Relaxed structures: CuHg2GaTe4

In CuHg2GaTe4, one Te atom in 16 was replaced by P or Sb. All runs used one cell of 32 atoms, in which the atoms and the lattice relaxed.

CuHg2GaTe4 (I-42m), relaxed in HSE06:
{"group": "I-42m", "cell": {"a": 6.288, "c": 12.682}, "sites": [["Cu", "2a", 0, 0, 0], ["Ga", "2b", 0, 0, 0.5], ["Hg", "4d", 0, 0.5, 0.25], ["Te", "8i", 0.248, 0.248, 0.8873]]}

P substituting for Te in CuHg2GaTe4 (I-42m), 1 in 16, relaxed in r2SCAN:
32
Lattice="6.1616 -6.1616 0.0132 -6.2142 -6.2142 0 0.0129 6.2012 -12.7246" pbc="T T T"
Te -1.545 -4.669 -11.336
Te -4.696 -1.518 -11.271
Te 1.487 -1.487 -11.304
Te -1.529 1.529 -11.252
Hg -0.018 -3.095 -9.545
Hg -3.121 0.001 -9.481
Hg 3.095 0.018 -9.545
Hg -0.001 3.121 -9.481
Te 1.513 -4.581 -7.709
Te -1.593 -1.602 -7.733
Te 4.581 -1.513 -7.709
Te 1.602 1.593 -7.733
Cu 3.029 -3.029 -6.303
Ga 0.017 -0.017 -6.317
Ga -0.17 -6.044 -6.198
Cu -2.964 -3.25 -6.237
P -1.62 -4.594 -5.032
Te 1.529 -7.744 -4.945
Te 4.577 -4.577 -4.902
Te 1.549 -1.549 -4.817
Hg -2.869 -5.981 -3.422
Hg -0.233 -3.345 -3.422
Hg -0.002 -9.274 -3.144
Hg 3.06 -6.212 -3.144
Te -1.583 -7.663 -1.454
Te -4.618 -4.746 -1.467
Te 1.449 -4.631 -1.454
Te -1.468 -1.596 -1.467
Cu -0.043 -6.171 -0.011
Ga -3.104 -3.11 -0.026
Ga 3.061 -3.061 -0.039
Cu 0.021 -0.021 -0.048

P substituting for Te in CuHg2GaTe4 (I-42m), 1 in 16, relaxed in PBEsol:
32
Lattice="6.1115 -6.1115 0.0123 -6.1608 -6.1608 0 0.0122 6.1486 -12.6141" pbc="T T T"
Te -1.516 -4.644 -11.234
Te -4.665 -1.496 -11.172
Te 1.463 -1.463 -11.201
Te -1.504 1.504 -11.15
Hg -0.016 -3.071 -9.461
Hg 3.071 0.016 -9.461
Hg -3.093 -0.001 -9.4
Hg 0.001 3.093 -9.4
Te -1.592 -1.604 -7.669
Te 1.604 1.592 -7.669
Te 1.513 -4.537 -7.645
Te 4.537 -1.513 -7.645
Cu 3.01 -3.01 -6.255
Ga 0.018 -0.018 -6.266
Cu -2.951 -3.209 -6.183
Ga -0.172 -5.989 -6.138
P -1.621 -4.54 -4.973
Te 1.531 -7.692 -4.907
Te 4.53 -4.53 -4.858
Te 1.552 -1.552 -4.774
Hg -2.86 -5.94 -3.384
Hg -0.221 -3.301 -3.384
Hg 0 -9.196 -3.121
Hg 3.035 -6.161 -3.121
Te -4.59 -4.718 -1.46
Te -1.443 -1.571 -1.46
Te -1.556 -7.586 -1.449
Te 1.425 -4.604 -1.449
Cu 0.022 -0.022 -0.05
Cu -0.041 -6.12 -0.011
Ga -3.078 -3.083 -0.024
Ga 3.04 -3.04 -0.039

P substituting for Te in CuHg2GaTe4 (I-42m), 1 in 16, relaxed in HSE06:
32
Lattice="6.2108 -6.2108 0.0028 -6.2412 -6.2412 0 0.0124 6.2289 -12.6225" pbc="T T T"
Te -1.552 -4.69 -11.238
Te -4.698 -1.543 -11.177
Te 1.526 -1.526 -11.208
Te -1.543 1.543 -11.152
Hg -0.011 -3.115 -9.469
Hg 3.115 0.011 -9.469
Hg -3.139 0.002 -9.405
Hg -0.002 3.139 -9.405
Te 1.52 -4.637 -7.674
Te -1.583 -1.601 -7.689
Te 4.637 -1.52 -7.674
Te 1.601 1.583 -7.689
Cu 3.067 -3.067 -6.273
Ga 0.019 -0.019 -6.273
Cu -2.967 -3.274 -6.183
Ga -0.153 -6.088 -6.145
P -1.597 -4.645 -4.967
Te 1.543 -7.785 -4.909
Te 4.636 -4.636 -4.865
Te 1.559 -1.559 -4.793
Hg -2.897 -6.033 -3.389
Hg -0.208 -3.344 -3.389
Hg 0.013 -9.33 -3.129
Hg 3.089 -6.254 -3.129
Te -1.586 -7.728 -1.461
Te -4.626 -4.75 -1.47
Te 1.486 -4.656 -1.461
Te -1.491 -1.615 -1.47
Cu -0.03 -6.212 -0.011
Ga -3.116 -3.125 -0.022
Ga 3.086 -3.086 -0.042
Cu 0.019 -0.019 -0.047

Sb substituting for Te in CuHg2GaTe4 (I-42m), 1 in 16, relaxed in r2SCAN:
32
Lattice="6.2305 -6.2305 0.0013 -6.2087 -6.2087 0 -0.0124 6.221 -12.8598" pbc="T T T"
Cu 0.013 -6.222 -12.831
Ga -3.102 -3.106 -12.844
Te -1.527 1.527 -11.469
Te -1.515 -4.693 -11.399
Te -4.689 -1.52 -11.406
Te 1.524 -1.524 -11.41
Hg -3.095 0.041 -9.66
Hg -0.041 3.095 -9.66
Hg 0.029 -3.127 -9.618
Hg 3.127 -0.029 -9.618
Te 1.614 -4.648 -7.853
Te -1.579 -1.561 -7.88
Te 4.648 -1.614 -7.853
Te 1.561 1.579 -7.88
Cu -3.162 -3.046 -6.482
Ga -0.034 -6.175 -6.379
Cu 3.074 -3.074 -6.403
Ga 0.016 -0.016 -6.389
Sb -1.662 -4.546 -5.102
Te 1.582 -7.791 -4.981
Te 4.638 -4.638 -4.993
Te 1.585 -1.585 -4.926
Hg -2.932 -6.099 -3.266
Hg -0.109 -3.277 -3.266
Hg 0.038 -9.361 -3.194
Hg 3.152 -6.247 -3.194
Te -1.513 -7.757 -1.439
Te -4.67 -4.723 -1.432
Te 1.549 -4.695 -1.439
Te -1.486 -1.539 -1.432
Ga 3.11 -9.319 -0.015
Cu 0.029 -6.237 -0.02

Sb substituting for Te in CuHg2GaTe4 (I-42m), 1 in 16, relaxed in PBEsol:
32
Lattice="6.183 -6.183 0.0008 -6.1548 -6.1548 0 -0.015 6.1697 -12.7508" pbc="T T T"
Cu 0.016 -6.171 -12.721
Ga -3.072 -3.082 -12.735
Te -1.502 1.502 -11.371
Te -1.487 -4.668 -11.297
Te -4.66 -1.495 -11.308
Te 1.502 -1.502 -11.311
Hg -3.066 0.037 -9.579
Hg -0.037 3.066 -9.579
Hg 0.034 -3.102 -9.535
Hg 3.102 -0.034 -9.535
Te 1.616 -4.605 -7.79
Te -1.574 -1.562 -7.819
Te 4.605 -1.616 -7.79
Te 1.562 1.574 -7.819
Cu 3.06 -3.06 -6.352
Cu -3.138 -3.017 -6.431
Ga -0.033 -6.121 -6.32
Ga 0.017 -0.017 -6.336
Sb -1.657 -4.498 -5.045
Te 1.585 -7.739 -4.938
Te 4.593 -4.593 -4.949
Te 1.591 -1.591 -4.882
Hg 0.038 -9.277 -3.171
Hg 3.122 -6.193 -3.171
Hg -2.933 -6.058 -3.228
Hg -0.097 -3.222 -3.228
Te -1.486 -7.679 -1.434
Te -4.647 -4.691 -1.427
Te 1.524 -4.669 -1.434
Te -1.464 -1.508 -1.427
Ga 3.091 -9.246 -0.016
Cu 0.033 -6.187 -0.019

Sb substituting for Te in CuHg2GaTe4 (I-42m), 1 in 16, relaxed in HSE06:
32
Lattice="6.2577 -6.2577 -0.0063 -6.2392 -6.2392 0 -0.0028 6.2421 -12.7928" pbc="T T T"
Cu 0.016 -6.255 -12.769
Ga -3.109 -3.13 -12.787
Te -1.538 1.538 -11.388
Te -1.533 -4.706 -11.331
Te -4.686 -1.553 -11.34
Te 1.557 -1.557 -11.343
Hg 0.034 -3.145 -9.575
Hg -3.107 0.024 -9.611
Hg 3.145 -0.034 -9.575
Hg -0.024 3.107 -9.611
Te -1.564 -1.568 -7.852
Te 1.568 1.564 -7.852
Te 1.612 -4.692 -7.837
Te 4.692 -1.612 -7.837
Ga -0.03 -6.209 -6.361
Cu -3.171 -3.069 -6.446
Cu 3.103 -3.103 -6.383
Ga 0.017 -0.017 -6.367
Sb -1.651 -4.589 -5.06
Te 1.58 -7.819 -4.953
Te 4.682 -4.682 -4.959
Te 1.585 -1.585 -4.903
Hg 0.033 -9.393 -3.189
Hg 3.154 -6.272 -3.189
Hg -2.978 -6.137 -3.238
Hg -0.103 -3.261 -3.238
Te -1.534 -7.805 -1.449
Te -4.685 -4.722 -1.434
Te 1.566 -4.705 -1.449
Te -1.517 -1.554 -1.434
Ga 3.127 -9.367 -0.016
Cu 0.028 -6.267 -0.018
